Relaxed structures from a DFT study of these cases:
- a Si vacancy with added 2 H near the interface of Si3N4 on Si(001)
- a Si vacancy near the interface of Si3N4 on Si(001)

They can include metastable forms and reference structures, such as a clean host or a free molecule. Learned potentials proposed many of the starting structures, and made any amorphous part.

A periodic cell (H20N72Si162, charge +1, net moment 1 μB), relaxed in r2SCAN:
254
Lattice="11.5491 0 0 0 11.5491 0 0.5542 0.4135 28.1478" pbc="T T T"
N 6.863 3.53 0.028
N 11.406 5.031 0.084
Si 6.571 8.952 0.054
N 6.564 10.641 0.125
H 0.112 5.994 0.27
N 4.042 3.936 0.46
N 4.163 0.225 0.571
Si 9.72 0.461 0.8
Si 9.932 4.557 0.983
Si 9.728 8.467 0.976
Si 2.484 3.464 1.146
Si 5.643 3.8 1.215
Si 2.555 11.524 1.24
Si 2.814 7.73 1.324
Si 5.65 11.418 1.415
Si 5.21 7.836 1.547
Si 9.971 2.37 2.223
Si 2.127 5.666 2.339
Si 9.773 6.39 2.375
Si 5.884 5.809 2.506
Si 9.633 10.209 2.483
Si 5.993 1.92 2.581
Si 2.164 9.641 2.576
Si 2.269 1.809 2.707
Si 5.715 9.681 2.931
Si 8.037 2.165 3.728
Si 0.187 6.054 3.696
Si 0.202 2.149 3.793
Si 7.872 6.051 3.765
Si 0.099 9.887 3.768
Si 3.965 5.771 3.885
Si 7.824 9.853 3.951
Si 4.145 1.932 4.059
Si 3.838 9.736 4.221
Si 0.179 4.112 5.111
Si 7.926 4.084 5.116
Si 0.166 7.924 5.133
Si 0.161 0.225 5.199
Si 7.89 0.272 5.228
Si 7.847 7.886 5.231
Si 4.043 3.93 5.302
Si 3.945 7.699 5.315
Si 4 0.123 5.497
Si 9.823 4.067 6.517
Si 9.804 7.853 6.534
Si 9.803 0.182 6.606
Si 2.058 4.035 6.563
Si 6.016 4.037 6.56
Si 2.015 7.845 6.608
Si 5.927 7.837 6.591
Si 2.007 0.202 6.692
Si 6.008 0.186 6.687
Si 9.8 2.162 7.916
Si 9.802 5.959 7.936
Si 9.801 9.751 7.934
Si 2.029 2.158 7.984
Si 5.968 2.152 7.977
Si 2.046 5.935 7.96
Si 5.962 5.936 7.959
Si 5.967 9.749 7.968
Si 2.059 9.761 7.971
Si 3.998 2.161 9.29
Si 7.896 2.159 9.318
Si 11.674 2.163 9.346
Si 11.699 5.947 9.335
Si 4.002 5.963 9.284
Si 7.877 5.953 9.317
Si 7.885 9.717 9.323
Si 11.701 9.731 9.34
Si 4.013 9.764 9.296
Si 4.006 0.179 10.568
Si 7.904 0.167 10.561
Si 11.684 0.167 10.59
Si 3.979 4.079 10.676
Si 7.855 4.074 10.727
Si 11.688 4.082 10.736
Si 4.008 7.846 10.708
Si 7.86 7.815 10.755
Si 11.726 7.819 10.764
Si 2.071 0.186 11.895
Si 5.96 0.187 11.86
Si 9.785 11.672 11.958
Si 2.086 4.122 12.081
Si 5.874 4.099 12.062
Si 9.775 4.07 12.098
Si 2.127 7.844 12.149
Si 5.899 7.825 12.125
Si 9.79 7.781 12.117
Si 2.057 2.101 13.229
Si 5.966 2.082 13.192
Si 9.794 2.055 13.27
Si 9.794 9.763 13.349
Si 2.076 9.89 13.335
Si 5.979 9.884 13.276
Si 2.138 5.941 13.646
Si 5.856 5.911 13.611
Si 9.79 5.912 13.603
H 3.27 2.114 14.089
Si 7.834 2 14.526
Si 11.719 2.018 14.581
Si 4.055 10.167 14.565
Si 7.865 9.741 14.675
Si 11.706 9.793 14.71
Si 7.802 5.84 14.934
Si 11.748 5.93 15.003
Si 4.014 6.036 15.211
H 4.296 1.683 15.636
Si 7.858 11.711 15.935
Si 4.126 8.352 15.976
Si 11.648 11.733 16.022
Si 7.835 3.725 16.071
Si 11.715 3.783 16.089
Si 7.776 7.867 16.143
Si 4.067 0.338 16.246
Si 11.826 7.994 16.242
H 9.596 9.803 17.15
Si 9.691 0.676 17.297
Si 9.782 3.143 17.288
Si 9.734 8.314 17.316
Si 1.984 0.262 17.42
Si 3.977 4.271 17.438
Si 2.339 8.708 17.385
Si 5.931 8.547 17.466
Si 6.08 11.669 17.45
Si 6.199 3.188 17.701
Si 1.746 3.294 17.78
N 6.147 10.11 18.244
N 2.103 10.262 18.266
N 6.348 1.532 18.494
N 1.586 1.639 18.517
N 2.756 7.425 18.517
N 5.64 7.346 18.696
H 6.396 6.682 18.837
N 9.796 3.991 18.883
N 1.271 4.545 18.945
H 11.568 7.186 18.886
H 6.917 10.059 18.925
N 6.692 4.333 18.97
N 4.004 5.033 19.248
Si 4.163 6.855 19.366
Si 9.922 11.161 19.424
Si 1.338 7.338 19.52
N 11.126 9.895 19.455
Si 9.817 8.716 19.625
Si 8.248 4.064 19.71
Si 11.293 4.248 19.782
Si 1.239 10.157 19.797
Si 0.763 1.362 20.088
N 8.743 10.076 20.136
Si 6.455 1.664 20.247
Si 5.405 4.259 20.178
N 10.654 0.867 20.275
Si 2.396 4.879 20.263
H 10.031 1.641 20.48
N 1.64 8.728 20.529
N 7.84 2.621 20.652
N 5.119 2.681 20.692
N 0.509 2.936 20.673
N 1.729 6.334 20.8
N 1.587 11.53 20.825
H 4.036 10.293 20.855
N 9.298 7.759 20.995
H 6.16 8.699 20.998
N 8.399 5.051 21.119
N 4.131 7.117 21.125
N 10.951 5.071 21.287
N 6.011 0.546 21.518
H 6.518 5.795 21.539
Si 2.569 7.723 21.517
N 5.764 5.121 21.603
Si 8.361 9.213 21.62
Si 9.602 6.159 21.707
N 6.632 9.202 21.748
N 3.114 4.367 21.756
N 4.003 10.389 21.872
Si 8.318 3.59 22.028
Si 11.259 3.496 22.068
Si 4.901 1.775 22.163
Si 4.284 5.697 22.201
Si 2.665 11.462 22.235
N 3.185 1.568 22.35
Si 5.714 10.556 22.307
N 9.801 2.779 22.404
H 11.603 8.79 22.521
Si 2.523 3.097 22.82
H 11.039 11.566 22.803
N 11.322 7.97 23.047
N 2.435 8.072 23.104
N 0.845 3.044 23.219
N 8.981 9.534 23.242
N 9.311 6.415 23.437
N 8 3.804 23.73
N 5.458 2.024 23.811
Si 9.837 8.082 23.848
N 2.118 10.83 23.806
N 10.911 11.518 23.814
N 8.239 0.937 23.86
Si 9.118 2.406 23.926
N 4.24 5.941 23.895
Si 1.123 7.425 23.929
N 6.069 10.812 24.008
N 1.381 5.78 24.065
H 4.464 7.918 24.232
Si 9.248 11.077 24.189
N 3.117 3.532 24.342
Si 2.69 9.239 24.32
Si 6.605 0.871 24.449
H 0.622 5.267 24.509
Si 8.408 5.324 24.499
Si 2.843 5.198 24.739
N 4.324 8.817 24.684
Si 12.001 2.74 24.844
Si 0.82 11.536 24.777
N 7.058 6.301 24.887
Si 5.512 5.641 25.017
N 10.296 2.505 25.085
Si 4.486 2.792 25.065
N 1.424 8.425 25.321
Si 5.576 9.761 25.298
N 1.317 1.484 25.526
N 10.116 8.396 25.564
N 5.251 4.139 25.783
N 11.964 4.091 25.891
N 8.826 10.835 25.862
N 9.13 4.88 26.024
N 11.915 10.708 26.148
N 6.588 1.004 26.188
N 3.939 1.733 26.308
Si 10.327 3.723 26.262
N 6.995 8.839 26.283
Si 11.685 9.032 26.27
Si 6.779 7.077 26.448
Si 8.834 9.223 26.364
N 2.826 5.334 26.473
N 4.752 10.578 26.517
N 5.2 6.52 26.56
Si 2.321 1.718 26.942
Si 5.046 0.631 27
H 4.053 10.033 27.006
Si 8.014 11.939 27.037
Si 4.453 5.061 27.068
Si 1.427 4.579 27.156
H 10.303 3.253 27.644
Si 8.591 5.081 27.693
N 7.799 6.581 27.691
Si 12.01 11.078 27.828
N 9.046 1.336 27.898
N 2.067 3.184 27.932
H 2.991 8.328 28.04
N 11.616 9.247 28.032
N 2.049 11.887 27.994
H 7.759 2.976 28.125
H 8.387 7.311 28.084
N 8.852 8.999 28.071

A periodic cell (H20N72Si162, charge +1, net moment 1 μB), relaxed in r2SCAN:
254
Lattice="11.5491 0 0 0 11.5491 0 0.5542 0.4135 28.1478" pbc="T T T"
N 6.865 3.53 0.027
N 11.407 5.031 0.086
Si 6.572 8.953 0.055
N 6.565 10.641 0.124
H 0.115 5.993 0.272
N 4.045 3.935 0.46
N 4.166 0.227 0.571
Si 9.722 0.461 0.799
Si 9.932 4.558 0.983
Si 9.729 8.467 0.976
Si 2.487 3.464 1.145
Si 5.646 3.799 1.215
Si 2.558 11.523 1.24
Si 2.821 7.73 1.324
Si 5.653 11.42 1.415
Si 5.216 7.836 1.549
Si 9.975 2.37 2.221
Si 2.133 5.666 2.337
Si 9.777 6.391 2.375
Si 5.891 5.808 2.507
Si 9.638 10.209 2.482
Si 5.998 1.921 2.581
Si 2.172 9.641 2.575
Si 2.274 1.809 2.706
Si 5.723 9.682 2.931
Si 8.043 2.165 3.728
Si 0.194 6.056 3.693
Si 0.208 2.15 3.791
Si 7.879 6.05 3.767
Si 0.107 9.889 3.763
Si 3.971 5.772 3.884
Si 7.832 9.852 3.953
Si 4.151 1.932 4.059
Si 3.845 9.736 4.221
Si 0.19 4.114 5.107
Si 7.936 4.084 5.117
Si 0.178 7.926 5.127
Si 0.171 0.226 5.195
Si 7.901 0.272 5.23
Si 7.857 7.885 5.234
Si 4.052 3.931 5.301
Si 3.953 7.699 5.314
Si 4.01 0.123 5.496
Si 9.837 4.068 6.515
Si 9.822 7.854 6.531
Si 9.817 0.182 6.605
Si 2.067 4.036 6.562
Si 6.026 4.037 6.559
Si 2.023 7.846 6.605
Si 5.935 7.837 6.592
Si 2.017 0.203 6.691
Si 6.018 0.187 6.686
Si 9.824 2.163 7.914
Si 9.826 5.961 7.933
Si 9.815 9.751 7.931
Si 2.044 2.159 7.983
Si 5.984 2.153 7.976
Si 2.056 5.937 7.959
Si 5.972 5.936 7.959
Si 2.066 9.761 7.969
Si 5.975 9.75 7.968
Si 4.013 2.162 9.288
Si 7.92 2.163 9.308
Si 11.72 5.936 9.346
Si 4.008 5.964 9.284
Si 7.899 5.967 9.302
Si 7.899 9.719 9.316
Si 11.713 9.729 9.343
Si 4.018 9.765 9.294
Si 11.697 2.162 9.353
Si 7.928 0.168 10.548
Si 4.02 0.18 10.566
Si 11.703 0.167 10.596
Si 4.008 4.08 10.675
Si 7.907 4.093 10.698
Si 4.012 7.847 10.707
Si 11.736 4.067 10.76
Si 7.868 7.821 10.753
Si 11.733 7.816 10.764
Si 5.989 0.19 11.834
Si 2.094 0.183 11.911
Si 5.938 4.132 12.01
Si 9.801 11.674 11.958
Si 2.145 4.093 12.125
Si 9.807 4.072 12.098
Si 2.131 7.835 12.149
Si 5.902 7.838 12.123
Si 9.795 7.782 12.117
Si 5.955 2.113 13.144
Si 2.048 2.069 13.263
Si 9.777 2.057 13.271
Si 9.791 9.765 13.348
Si 2.071 9.878 13.335
Si 5.974 9.901 13.273
Si 5.869 5.917 13.598
Si 9.799 5.914 13.603
Si 2.149 5.936 13.654
H 4.695 2.113 13.936
Si 7.815 2.011 14.521
Si 11.709 2.01 14.588
Si 4.043 10.175 14.564
Si 7.859 9.748 14.672
Si 11.699 9.79 14.712
Si 7.806 5.849 14.932
Si 11.753 5.925 15.005
Si 4.022 6.039 15.208
H 4.082 1.716 15.656
Si 7.836 11.72 15.927
Si 4.117 8.357 15.973
Si 11.623 11.727 16.03
Si 7.828 3.735 16.069
Si 11.71 3.777 16.091
Si 7.766 7.877 16.143
Si 4.004 0.349 16.244
Si 11.819 7.989 16.242
H 9.596 9.805 17.149
Si 9.666 0.677 17.3
Si 9.773 3.143 17.288
Si 9.726 8.315 17.315
Si 3.969 4.273 17.439
Si 2.327 8.705 17.389
Si 6.049 11.693 17.431
Si 1.955 11.795 17.431
Si 5.916 8.558 17.462
Si 6.192 3.199 17.7
Si 1.739 3.288 17.784
N 6.112 10.131 18.226
N 2.083 10.25 18.277
N 6.334 1.541 18.488
N 1.572 1.633 18.521
N 2.746 7.424 18.52
N 5.63 7.363 18.7
N 9.789 3.992 18.883
N 1.266 4.54 18.947
H 6.395 6.714 18.856
H 11.559 7.18 18.887
H 6.875 10.089 18.915
N 6.686 4.339 18.971
N 3.999 5.037 19.248
Si 4.156 6.859 19.368
Si 9.904 11.161 19.427
Si 1.328 7.334 19.523
N 11.109 9.896 19.462
Si 9.801 8.715 19.625
Si 8.242 4.066 19.71
Si 11.287 4.246 19.783
Si 1.221 10.151 19.807
Si 0.75 1.359 20.092
N 8.724 10.075 20.136
Si 6.446 1.666 20.244
Si 5.4 4.262 20.178
N 10.64 0.867 20.275
Si 2.392 4.878 20.263
H 10.018 1.642 20.481
N 1.623 8.723 20.536
N 7.833 2.621 20.65
N 5.112 2.684 20.692
N 0.5 2.933 20.675
N 1.722 6.33 20.802
N 1.572 11.527 20.831
H 4.027 10.295 20.853
N 9.288 7.758 20.996
H 6.15 8.697 21.002
N 8.392 5.05 21.12
N 4.123 7.118 21.127
N 10.944 5.071 21.288
N 6.003 0.546 21.514
H 6.514 5.796 21.542
Si 2.56 7.721 21.519
N 5.758 5.123 21.604
Si 8.35 9.212 21.622
Si 9.596 6.158 21.708
N 3.11 4.367 21.757
N 6.621 9.199 21.753
N 3.995 10.39 21.871
Si 8.311 3.588 22.029
Si 11.253 3.496 22.07
Si 4.894 1.775 22.162
Si 4.278 5.697 22.202
Si 2.657 11.461 22.236
N 3.179 1.568 22.349
Si 5.706 10.557 22.306
N 9.795 2.778 22.404
H 11.6 8.788 22.52
Si 2.518 3.097 22.82
H 11.036 11.565 22.804
N 11.318 7.969 23.048
N 2.431 8.071 23.106
N 0.839 3.045 23.22
N 8.976 9.534 23.242
N 9.307 6.415 23.438
N 7.996 3.803 23.731
N 5.454 2.023 23.809
Si 9.833 8.082 23.847
N 2.114 10.829 23.808
N 10.908 11.518 23.814
N 8.235 0.937 23.859
Si 9.114 2.406 23.927
N 4.236 5.941 23.896
Si 1.118 7.425 23.931
N 6.064 10.813 24.007
N 1.377 5.78 24.068
H 4.46 7.918 24.234
Si 9.244 11.076 24.188
N 3.113 3.532 24.342
Si 2.686 9.239 24.321
Si 6.601 0.872 24.447
H 0.618 5.266 24.511
Si 8.405 5.324 24.499
Si 2.84 5.198 24.74
N 4.32 8.817 24.685
Si 11.997 2.74 24.846
Si 0.816 11.535 24.778
N 7.055 6.302 24.887
Si 5.509 5.641 25.016
N 10.293 2.505 25.085
Si 4.483 2.792 25.063
N 1.421 8.425 25.323
Si 5.573 9.762 25.298
N 1.315 1.484 25.527
N 10.114 8.397 25.564
N 5.249 4.139 25.782
N 11.962 4.089 25.893
N 8.824 10.835 25.861
N 9.129 4.882 26.023
N 11.912 10.708 26.149
N 6.588 1.005 26.186
N 3.937 1.732 26.308
Si 10.325 3.723 26.262
N 6.993 8.839 26.283
Si 11.682 9.032 26.27
Si 6.777 7.077 26.448
Si 8.832 9.223 26.364
N 2.825 5.333 26.474
N 4.751 10.578 26.518
N 5.198 6.52 26.56
Si 2.32 1.717 26.942
Si 5.046 0.633 27
H 4.052 10.034 27.007
Si 8.014 11.939 27.036
Si 4.452 5.06 27.068
Si 1.426 4.577 27.158
H 10.297 3.256 27.644
Si 8.592 5.082 27.692
N 7.798 6.582 27.691
Si 12.011 11.076 27.83
N 9.047 1.335 27.896
N 2.067 3.183 27.933
H 2.998 8.329 28.04
N 11.617 9.245 28.033
N 2.05 11.885 27.994
H 7.761 2.976 28.123
H 8.386 7.312 28.084
N 8.852 9 28.071

A periodic cell (H20N72Si162, charge +2), relaxed in r2SCAN:
254
Lattice="11.5491 0 0 0 11.5491 0 0.5542 0.4135 28.1478" pbc="T T T"
N 6.87 3.529 0.029
N 11.414 5.03 0.092
Si 6.575 8.953 0.051
N 6.571 10.642 0.128
H 0.11 5.999 0.26
N 4.049 3.936 0.463
N 4.171 0.226 0.575
Si 9.727 0.46 0.796
Si 9.936 4.558 0.981
Si 9.732 8.468 0.974
Si 2.492 3.461 1.145
Si 5.651 3.798 1.214
Si 2.563 11.522 1.239
Si 2.826 7.728 1.323
Si 5.659 11.418 1.415
Si 5.221 7.836 1.549
Si 9.98 2.37 2.219
Si 2.138 5.665 2.337
Si 9.782 6.392 2.375
Si 5.897 5.809 2.507
Si 9.642 10.208 2.484
Si 6.004 1.919 2.581
Si 2.176 9.638 2.575
Si 2.28 1.807 2.707
Si 5.729 9.678 2.935
Si 8.05 2.162 3.725
Si 0.199 6.054 3.69
Si 0.213 2.148 3.787
Si 7.888 6.05 3.766
Si 0.111 9.887 3.76
Si 3.977 5.771 3.882
Si 7.84 9.849 3.954
Si 4.158 1.929 4.057
Si 3.849 9.735 4.22
Si 0.195 4.114 5.103
Si 7.942 4.082 5.113
Si 0.184 7.925 5.125
Si 0.176 0.224 5.191
Si 7.907 0.271 5.227
Si 7.869 7.883 5.24
Si 4.059 3.928 5.297
Si 3.961 7.696 5.313
Si 4.015 0.121 5.495
Si 9.845 4.065 6.51
Si 9.837 7.852 6.538
Si 9.824 0.178 6.601
Si 2.074 4.035 6.555
Si 6.034 4.037 6.553
Si 2.027 7.846 6.602
Si 5.943 7.836 6.588
Si 2.02 0.2 6.686
Si 6.024 0.185 6.682
Si 9.825 2.159 7.906
Si 9.833 5.95 7.936
Si 9.821 9.756 7.937
Si 2.05 2.158 7.972
Si 5.993 2.152 7.968
Si 2.065 5.935 7.952
Si 5.98 5.935 7.953
Si 5.984 9.749 7.962
Si 2.073 9.762 7.965
Si 4.019 2.163 9.274
Si 7.926 2.162 9.305
Si 11.704 2.156 9.341
Si 0.186 5.935 9.345
Si 4.017 5.971 9.274
Si 7.905 5.968 9.299
Si 7.904 9.716 9.317
Si 11.727 9.716 9.346
Si 4.027 9.757 9.284
Si 4.042 0.18 10.542
Si 7.927 0.168 10.543
Si 11.689 0.17 10.593
Si 4.027 4.082 10.653
Si 7.906 4.092 10.691
Si 4.019 7.847 10.705
Si 11.722 4.049 10.755
Si 7.869 7.82 10.752
Si 11.736 7.809 10.771
Si 5.993 0.186 11.835
Si 2.123 11.684 11.889
Si 5.942 4.14 12.011
Si 9.797 11.666 11.963
Si 2.173 4.136 12.113
Si 9.803 4.077 12.104
Si 2.137 7.83 12.146
Si 5.905 7.836 12.123
Si 9.794 7.778 12.116
Si 1.848 2.078 13.088
Si 5.934 2.117 13.129
Si 9.746 2.056 13.257
Si 5.972 9.898 13.273
Si 9.784 9.757 13.351
Si 2.066 9.859 13.353
Si 5.866 5.921 13.603
Si 9.793 5.918 13.608
Si 2.15 5.951 13.676
H 4.658 2.124 13.903
Si 7.789 2.014 14.53
Si 11.683 2.008 14.617
Si 4.044 10.168 14.567
Si 7.852 9.746 14.674
Si 11.688 9.783 14.715
Si 7.801 5.853 14.937
Si 11.744 5.931 15.008
Si 4.027 6.033 15.224
H 4.03 1.716 15.622
Si 7.831 11.72 15.925
Si 4.112 8.353 15.978
Si 11.613 11.711 16.04
Si 7.823 3.741 16.074
Si 11.709 3.792 16.101
Si 7.762 7.88 16.148
Si 3.988 0.355 16.231
Si 11.814 7.99 16.253
H 9.593 9.806 17.141
Si 9.656 0.678 17.305
Si 9.769 3.146 17.291
Si 9.72 8.318 17.322
Si 3.968 4.275 17.45
Si 2.325 8.705 17.395
Si 6.043 11.705 17.427
Si 1.952 11.795 17.438
Si 5.909 8.562 17.465
Si 6.19 3.203 17.707
Si 1.741 3.287 17.792
N 6.095 10.142 18.215
N 2.077 10.251 18.277
N 6.329 1.545 18.486
N 1.569 1.633 18.52
N 2.742 7.422 18.519
N 5.624 7.372 18.702
N 9.788 3.993 18.881
N 1.264 4.541 18.947
H 6.401 6.746 18.889
H 11.558 7.179 18.885
H 6.839 10.103 18.925
N 6.685 4.341 18.973
N 3.998 5.037 19.247
Si 4.152 6.861 19.372
Si 9.901 11.161 19.436
Si 1.324 7.333 19.527
N 11.106 9.898 19.459
Si 9.797 8.718 19.631
Si 8.241 4.067 19.713
Si 11.285 4.246 19.786
Si 1.217 10.152 19.812
Si 0.749 1.36 20.098
N 8.72 10.077 20.139
Si 6.446 1.666 20.248
Si 5.4 4.263 20.184
N 10.638 0.872 20.27
Si 2.389 4.877 20.269
H 10.016 1.643 20.496
N 1.621 8.722 20.535
N 7.834 2.62 20.648
N 5.112 2.684 20.693
N 0.502 2.935 20.677
N 1.721 6.33 20.804
N 1.571 11.528 20.833
H 4.029 10.301 20.853
N 9.285 7.758 20.995
H 6.142 8.685 21.017
N 8.393 5.05 21.121
N 4.121 7.119 21.127
N 10.944 5.071 21.288
N 6.003 0.545 21.514
H 6.516 5.797 21.547
Si 2.559 7.722 21.522
N 5.758 5.127 21.605
Si 8.346 9.211 21.628
Si 9.596 6.159 21.711
N 3.112 4.367 21.758
N 6.619 9.198 21.756
N 3.994 10.39 21.871
Si 8.313 3.587 22.03
Si 11.254 3.497 22.074
Si 4.894 1.775 22.165
Si 4.278 5.699 22.207
Si 2.659 11.461 22.241
N 3.179 1.568 22.349
Si 5.704 10.556 22.31
N 9.796 2.776 22.403
H 11.601 8.794 22.531
Si 2.519 3.097 22.825
H 11.04 11.562 22.806
N 11.319 7.968 23.047
N 2.431 8.071 23.108
N 0.841 3.045 23.223
N 8.977 9.534 23.244
N 9.307 6.415 23.438
N 7.998 3.804 23.731
N 5.456 2.023 23.811
Si 9.835 8.081 23.85
N 2.115 10.829 23.81
N 10.909 11.517 23.817
N 8.236 0.936 23.86
Si 9.116 2.405 23.928
N 4.237 5.942 23.899
Si 1.118 7.424 23.933
N 6.064 10.814 24.009
N 1.378 5.779 24.069
H 4.46 7.917 24.24
Si 9.246 11.077 24.19
N 3.115 3.532 24.345
Si 2.687 9.238 24.324
Si 6.603 0.872 24.449
H 0.619 5.265 24.512
Si 8.405 5.325 24.5
Si 2.841 5.198 24.743
N 4.321 8.818 24.687
Si 11.999 2.739 24.849
Si 0.818 11.535 24.781
N 7.057 6.303 24.889
Si 5.511 5.642 25.018
N 10.294 2.506 25.087
Si 4.486 2.793 25.066
N 1.422 8.423 25.324
Si 5.574 9.762 25.3
N 1.317 1.483 25.53
N 10.116 8.396 25.565
N 5.252 4.14 25.784
N 11.964 4.088 25.897
N 8.827 10.836 25.863
N 9.132 4.885 26.024
N 6.591 1.005 26.189
N 11.914 10.707 26.152
N 3.941 1.733 26.311
Si 10.326 3.725 26.262
N 6.996 8.84 26.288
Si 11.684 9.03 26.271
Si 8.836 9.224 26.364
N 2.828 5.332 26.477
Si 6.779 7.077 26.45
N 4.755 10.578 26.524
N 5.2 6.521 26.563
Si 2.323 1.716 26.943
Si 5.05 0.633 27.002
H 4.05 10.037 27.006
Si 8.017 11.94 27.036
Si 4.455 5.061 27.069
Si 1.43 4.576 27.16
H 10.295 3.261 27.646
Si 8.594 5.084 27.692
N 7.798 6.582 27.696
Si 12.016 11.074 27.83
N 9.05 1.335 27.9
N 2.07 3.183 27.938
H 3.001 8.326 28.04
N 11.622 9.244 28.035
N 2.053 11.885 27.998
H 7.766 2.975 28.123
H 8.389 7.312 28.083
N 8.856 9 28.072
